Relaxed structures: Fm-3m PbSe(100) on R-3m Ca2PI(10-14)

2 cells of PbSe(100) on 1 of Ca2PI(10-14), with [011] along [1-210]; the film is strained by +2.3% and −1.3% in the plane and +0.1% along its normal. The learned potential PET-MAD placed the film on the substrate, for up to three pairs of terminations. DFT then relaxed up to 6 Å on each side of the interface, with the rest of the substrate held and the rest of the film rigid, and the same atoms of each slab alone.

The interface (12 Ca, 6 I, 6 P, 16 Pb and 16 Se atoms), relaxed in r2SCAN+rVV10:
56
Lattice="4.289 0 0 0 8.8878 0 0 0 53.76" pbc="T T F"
I 2.144 3.005 6.884
Ca 0 5.642 6.931
P 2.145 7.388 7.019
Ca 0 0.368 7.242
Ca 2.144 7.644 9.843
P 0 0.621 10.073
I 4.288 5.045 10.103
Ca 2.145 2.474 10.278
Ca 0 0.82 12.896
P 2.145 2.679 13.141
I 2.145 7.122 13.141
Ca 0 4.537 13.385
Ca 2.145 2.89 15.981
I 0 0.304 16.225
P 0 4.748 16.225
Ca 2.145 6.607 16.469
Ca 0 4.958 19.05
I 2.144 2.324 19.252
P 2.145 6.81 19.326
Ca 0 8.638 19.54
I 0 4.391 22.203
Ca 2.145 6.984 22.268
P 0 0.036 22.376
Ca 2.144 1.892 22.535
Pb 4.287 8.831 25.176
Se 2.143 6.596 25.258
Se 2.143 2.234 25.374
Pb 4.287 4.435 25.621
Pb 2.142 2.14 28.491
Se 4.288 4.437 28.494
Pb 2.143 6.719 28.47
Se 4.288 8.871 28.533
Se 2.145 2.205 31.538
Pb 0 4.427 31.538
Se 2.145 6.649 31.538
Pb 0 8.871 31.538
Pb 2.145 2.205 34.613
Se 0 4.427 34.613
Pb 2.145 6.649 34.613
Se 0 8.871 34.613
Se 2.145 2.205 37.688
Pb 0 4.427 37.688
Se 2.145 6.649 37.688
Pb 0 8.871 37.688
Pb 2.145 2.205 40.764
Se 0 4.427 40.764
Pb 2.145 6.649 40.764
Se 0 8.871 40.764
Se 2.14 2.197 43.956
Pb 4.286 4.424 43.975
Se 2.14 6.641 43.956
Pb 4.286 8.868 43.975
Pb 2.138 2.215 46.83
Pb 2.138 6.659 46.83
Se 4.285 4.424 46.865
Se 4.285 8.868 46.865

The strained slab of Fm-3m PbSe(100) alone (16 Pb and 16 Se atoms), relaxed in r2SCAN+rVV10:
32
Lattice="4.289 0 0 0 8.8878 0 0 0 34.56" pbc="T T F"
Pb 4.274 0.074 6.598
Se 2.137 2.147 6.565
Pb 4.271 4.517 6.597
Se 2.139 6.587 6.566
Pb 2.142 2.192 9.459
Se 4.286 4.401 9.475
Pb 2.145 6.632 9.459
Se 4.285 8.844 9.477
Se 2.148 2.204 12.668
Pb 0.003 4.426 12.668
Se 2.148 6.648 12.668
Pb 0.003 8.87 12.668
Pb 2.148 2.204 15.743
Se 0.003 4.426 15.743
Pb 2.148 6.648 15.743
Se 0.003 8.87 15.743
Se 2.148 2.204 18.818
Pb 0.003 4.426 18.818
Se 2.148 6.648 18.818
Pb 0.003 8.87 18.818
Pb 2.148 2.204 21.893
Se 0.003 4.426 21.893
Pb 2.148 6.648 21.893
Se 0.003 8.87 21.893
Se 2.144 2.196 25.086
Pb 0 4.423 25.105
Se 2.144 6.64 25.086
Pb 0 8.867 25.105
Pb 2.141 2.214 27.96
Se 4.288 4.423 27.995
Pb 2.141 6.658 27.96
Se 4.288 8.867 27.995
